Monoclinic Fr4NaAg3S4 from first principles

This crystal was built from FrAgS (Cmcm; itself a constructed crystal) by replacing 25% of the Ag by Na in an ordered pattern.

We optimised the atoms and lattice with plane-wave r2SCAN in VASP, keeping the symmetry. We then ran the hybrid HSE06 (VASP) on the result. For comparison we relaxed it with PBEsol (VASP).

Computing times, on virtual CPUs of a shared Intel Xeon server
Method | k-points | One run
r2SCAN (VASP) | 4×4×4 | 3.1 min on 8 CPUs
PBEsol (VASP) | 4×4×4 | 5.8 min on 2 CPUs
TASK (VASP) | 4×4×4 | 4.7 min on 4 CPUs
HSE06 (VASP) | 2×2×2 | 3.7 min on 12 CPUs
One run is the wall time to compute the 12-atom cell from scratch, at fixed geometry with those k-points, plus any analysis of its bands, orbitals and charges, which differs between methods. Semilocal runs correct the energies, forces and stresses of HSE06 (VASP) for a coarse k-mesh, and a single run's time leaves them out.

The formation energy's elemental references include the S8 molecule. The HSE06 k-mesh is coarse, which can put its gap about 0.05 eV off.

Method | Band gap (eV) | Formation energy (eV/atom) | Volume per atom (Å³) | Bulk modulus (GPa)
r2SCAN | 1.99 | −0.845 | 35.70 | n/a
HSE06 | 2.55 | n/a | n/a | n/a
PBEsol | 1.60 | −0.686 | 33.98 | 15

In r2SCAN the gap is indirect; the valence edge is mainly S p and Ag d. TASK in the program VASP disagrees on the band gap, giving 3.29 eV. The hybrid DD-PBE0 in the program VASP has no result, as it needs a permittivity, and no sound one was reached.

At 0 K, the machine-learned potential PET-MAD-S 1.6+D3(BJ) finds a vibration that is very soft or unstable.

The crystal is monoclinic (C2/m). Its primitive cell in extended XYZ format, in Å:
12
Lattice="-7.2282 0 0 3.6141 -4.5154 6.7814 3.6141 4.3194 6.6397" pbc="T T T"
S -3.614 2.67 4.948
S 0 -1.893 5.17
S 0 1.551 8.403
S 3.614 -2.72 8.322
Na 0 -0.049 3.355
Ag 0 -0.147 10.066
Ag -3.614 -4.461 6.734
Ag 0 -0.152 6.758
Fr -3.614 -1.23 5.072
Fr 3.614 -1.257 11.768
Fr 0 -3.384 8.42
Fr 3.614 0.963 8.363